Relaxed surfaces of TaMo2 (P-3m1)

Miller indices refer to the conventional cell with roughly a = 4.5 Å, c = 2.8 Å. A slab's termination, or an adsorbate's site, needn't be the most stable one. Unless it was free, the lattice is the bulk crystal's, which may come from another functional.

A (01-11) slab (14 Mo and 7 Ta atoms), relaxed in r2SCAN:
21
Lattice="4.497 0 0 -2.2485 4.7933 0 0 0 28.5654" pbc="T T F"
Mo 2.248 0.004 7.549
Ta 0 1.602 7.451
Mo 2.248 3.259 7.602
Mo 2.248 1.639 9.702
Ta 0 3.251 9.733
Mo 0 0.087 9.757
Ta 2.248 0.095 12.008
Mo 0 1.709 12.033
Mo 2.248 3.273 11.994
Mo 0 0.111 14.263
Ta 2.248 1.723 14.283
Mo 0 3.334 14.302
Mo 0 1.736 16.532
Mo 2.248 0.173 16.571
Ta 2.248 3.351 16.557
Ta 0 0.195 18.833
Mo 0 3.359 18.809
Mo 2.248 1.807 18.863
Mo 2.248 0.187 20.964
Mo 2.248 3.441 21.016
Ta 0 1.843 21.114

A (11-20) slab (14 Mo and 7 Ta atoms), relaxed in r2SCAN:
21
Lattice="2.7943 0 0 0 7.789 0 0 0 28.3909" pbc="T T F"
Ta 0 0 7.448
Mo 1.832 2.594 7.556
Mo 0.962 5.195 7.556
Mo 0.962 1.287 9.683
Ta 0 3.894 9.705
Mo 1.832 6.502 9.683
Ta 0 0 11.945
Mo 1.839 2.594 11.949
Mo 0.955 5.195 11.949
Mo 0.963 1.297 14.195
Ta 0 3.894 14.195
Mo 1.832 6.492 14.195
Ta 0 0 16.445
Mo 1.839 2.594 16.442
Mo 0.955 5.195 16.442
Mo 0.962 1.287 18.708
Ta 0 3.894 18.686
Mo 1.832 6.502 18.708
Mo 1.832 2.594 20.835
Mo 0.962 5.195 20.835
Ta 0 0 20.943

A (10-10) slab (8 Mo and 4 Ta atoms), relaxed in r2SCAN:
12
Lattice="2.7943 0 0 0 4.497 0 0 0 29.1798" pbc="T T F"
Mo 1.765 0 7.647
Ta 0.008 2.248 8.721
Mo 0.986 0 10.03
Mo 1.856 2.248 11.336
Ta 0.011 0 12.644
Mo 0.965 2.248 13.943
Mo 1.83 0 15.237
Ta 2.784 2.248 16.536
Mo 0.939 0 17.844
Mo 1.808 2.248 19.149
Ta 2.786 0 20.459
Mo 1.029 2.248 21.533

A (0001) slab (12 Mo and 6 Ta atoms), relaxed in r2SCAN with the first 8 atoms held:
18
Lattice="4.497 0 0 -2.2485 3.8945 0 0 0 30.7079" pbc="T T F"
Ta 0 0 12.081
Mo 0 2.596 13.039
Mo 2.248 1.298 13.917
Ta 0 0 14.875
Mo 0 2.596 15.833
Mo 2.248 1.298 16.711
Ta 0 0 17.669
Mo 0 2.596 18.627
Mo 0 2.596 7.775
Mo 2.248 1.298 8.437
Ta 0 0 9.19
Mo 0 2.596 10.246
Mo 2.248 1.298 11.098
Mo 2.248 1.298 19.517
Ta 0 0 20.454
Mo 0 2.596 21.515
Mo 2.248 1.298 22.184
Ta 0 0 23.092

A (21-30) slab (20 Mo and 10 Ta atoms), relaxed in r2SCAN:
30
Lattice="2.7943 0 0 0 11.8979 0 0 0 29.1291" pbc="T T F"
Mo 1.783 10.877 7.645
Ta 2.736 8.42 7.986
Mo 0.943 5.94 8.545
Mo 1.798 3.448 9.014
Ta 0.031 0.88 9.33
Mo 0.971 10.19 9.903
Mo 1.827 7.65 10.406
Ta 2.782 5.1 10.909
Mo 0.966 2.537 11.349
Mo 1.847 0.005 11.836
Ta 2.793 9.351 12.371
Mo 0.949 6.8 12.872
Mo 1.834 4.245 13.347
Ta 0.005 1.696 13.813
Mo 0.963 11.049 14.311
Mo 1.831 8.497 14.818
Ta 2.789 5.953 15.317
Mo 0.96 3.403 15.783
Mo 1.846 0.848 16.258
Ta 0.001 10.196 16.758
Mo 0.947 7.643 17.293
Mo 1.829 5.112 17.781
Ta 0.012 2.549 18.22
Mo 0.967 -0.001 18.723
Mo 1.823 9.357 19.226
Ta 2.763 6.769 19.799
Mo 0.996 4.2 20.115
Mo 1.852 1.708 20.584
Ta 0.058 11.127 21.143
Mo 1.012 8.67 21.484

A (10-12) slab (20 Mo and 10 Ta atoms), relaxed in r2SCAN:
30
Lattice="4.497 0 0 0 8.275 0 0 0 26.7859" pbc="T T F"
Ta 0 0.983 7.566
Mo 0 6.617 7.631
Mo 0 3.815 7.772
Ta 2.248 5.587 8.723
Mo 2.248 0.063 8.82
Mo 2.248 2.79 8.786
Ta 0 1.866 10.099
Mo 0 4.657 10.115
Mo 0 7.386 10.068
Mo 2.248 3.744 11.391
Ta 2.248 6.49 11.41
Mo 2.248 0.983 11.469
Mo 0 0.05 12.724
Ta 0 2.832 12.729
Mo 0 5.6 12.773
Mo 2.248 4.671 14.013
Mo 2.248 1.946 14.062
Ta 2.248 7.439 14.057
Mo 0 1.013 15.317
Ta 0 3.78 15.376
Mo 0 6.527 15.395
Ta 2.248 0.13 16.686
Mo 2.248 2.884 16.718
Mo 2.248 5.613 16.671
Mo 0 1.933 17.966
Mo 0 7.481 18
Ta 0 4.684 18.063
Mo 2.248 6.455 19.014
Ta 2.248 1.013 19.22
Mo 2.248 3.654 19.155

A (01-12) slab (40 Mo and 20 Ta atoms), relaxed in r2SCAN:
60
Lattice="4.497 0 0 0 16.5501 0 0 0 28.051" pbc="T T F"
Ta 0 0.043 7.664
Mo 2.248 1.619 8.112
Mo 2.248 10.016 8.223
Mo 0 3.06 8.438
Mo 0 11.44 8.454
Ta 2.248 4.642 8.748
Ta 2.248 12.96 8.718
Mo 0 6.162 9.308
Mo 0 14.474 9.295
Mo 2.248 7.642 9.641
Mo 2.248 15.952 9.589
Ta 0 9.189 9.953
Ta 0 0.948 10.126
Mo 2.248 2.5 10.549
Mo 2.248 10.783 10.542
Mo 0 4.028 10.917
Mo 0 12.287 10.905
Ta 2.248 5.557 11.368
Ta 2.248 13.82 11.39
Mo 0 7.108 11.837
Mo 0 15.363 11.888
Mo 2.248 8.626 12.224
Mo 2.248 0.338 12.281
Ta 0 1.89 12.721
Ta 0 10.166 12.689
Mo 2.248 3.445 13.187
Mo 2.248 11.716 13.181
Mo 0 4.955 13.554
Mo 0 13.221 13.591
Ta 2.248 6.509 14.007
Ta 2.248 14.759 14.044
Mo 0 8.047 14.46
Mo 0 16.313 14.497
Mo 2.248 1.273 14.864
Mo 2.248 9.552 14.87
Ta 0 2.828 15.33
Ta 0 11.102 15.362
Mo 2.248 4.38 15.77
Mo 2.248 12.642 15.827
Mo 0 5.905 16.163
Mo 0 14.16 16.214
Ta 2.248 7.448 16.661
Ta 2.248 15.711 16.683
Mo 0 0.69 17.134
Mo 0 8.981 17.146
Mo 2.248 2.218 17.502
Mo 2.248 10.485 17.508
Ta 0 3.77 17.925
Ta 0 12.079 18.098
Mo 2.248 13.626 18.41
Mo 2.248 5.316 18.462
Mo 0 15.106 18.743
Mo 0 6.794 18.756
Ta 2.248 0.076 19.303
Ta 2.248 8.308 19.333
Mo 0 1.658 19.613
Mo 0 9.828 19.597
Mo 2.248 11.252 19.828
Mo 2.248 3.099 19.939
Ta 0 4.675 20.387

A (12-31) slab (20 Mo and 10 Ta atoms), relaxed in r2SCAN:
30
Lattice="5.2944 0 0 -1.0398 7.0975 0 0 0 26.6458" pbc="T T F"
Mo 0.936 1.579 7.648
Ta 2.314 3.846 7.56
Mo 3.638 6.294 7.695
Mo 4.761 3.544 8.747
Ta 0.836 5.946 8.709
Mo 3.318 1.244 8.773
Mo 3.263 5.559 10.039
Ta 0.455 0.846 10.057
Mo 1.853 3.242 10.074
Mo 2.854 0.435 11.361
Ta 4.259 2.828 11.37
Mo 0.366 5.208 11.368
Mo 5.22 0.103 12.689
Mo 1.378 2.43 12.663
Ta 2.787 4.812 12.686
Mo 3.746 2.072 13.982
Mo -0.095 4.399 13.956
Ta 1.297 6.788 13.96
Ta 0.865 1.674 15.275
Mo 2.271 4.068 15.284
Mo 3.719 6.391 15.277
Mo 3.272 1.26 16.572
Ta 4.67 3.657 16.589
Mo 0.821 6.041 16.607
Mo 0.364 0.958 17.899
Mo 1.807 3.259 17.872
Ta 3.249 5.654 17.937
Mo 4.188 2.924 18.997
Mo 0.446 5.306 18.951
Ta 2.811 0.656 19.086

A (02-21) slab (20 Mo and 10 Ta atoms), relaxed in r2SCAN:
30
Lattice="4.497 0 0 -2.2485 6.8118 0 0 0 30.3131" pbc="T T F"
Mo 2.248 1.474 7.744
Ta 2.248 6.72 8.023
Mo 0 5.277 8.586
Mo 2.248 3.854 9.083
Ta 0 2.311 9.447
Mo 2.248 0.768 10.076
Mo 2.248 6.125 10.633
Ta 0 4.58 11.155
Mo 2.248 3.058 11.683
Mo 0 1.594 12.223
Ta 2.248 0.063 12.761
Mo 2.248 5.347 13.289
Mo 0 3.887 13.847
Ta 2.248 2.358 14.357
Mo 0 0.829 14.876
Mo 0 6.181 15.437
Ta 2.248 4.652 15.956
Mo 0 3.123 16.466
Mo 2.248 1.663 17.024
Ta 0 0.134 17.552
Mo 0 5.415 18.09
Mo 2.248 3.951 18.63
Ta 0 2.429 19.158
Mo 2.248 0.885 19.68
Mo 2.248 6.241 20.237
Ta 0 4.699 20.866
Mo 2.248 3.156 21.23
Mo 0 1.733 21.728
Ta 2.248 0.29 22.29
Mo 2.248 5.536 22.569
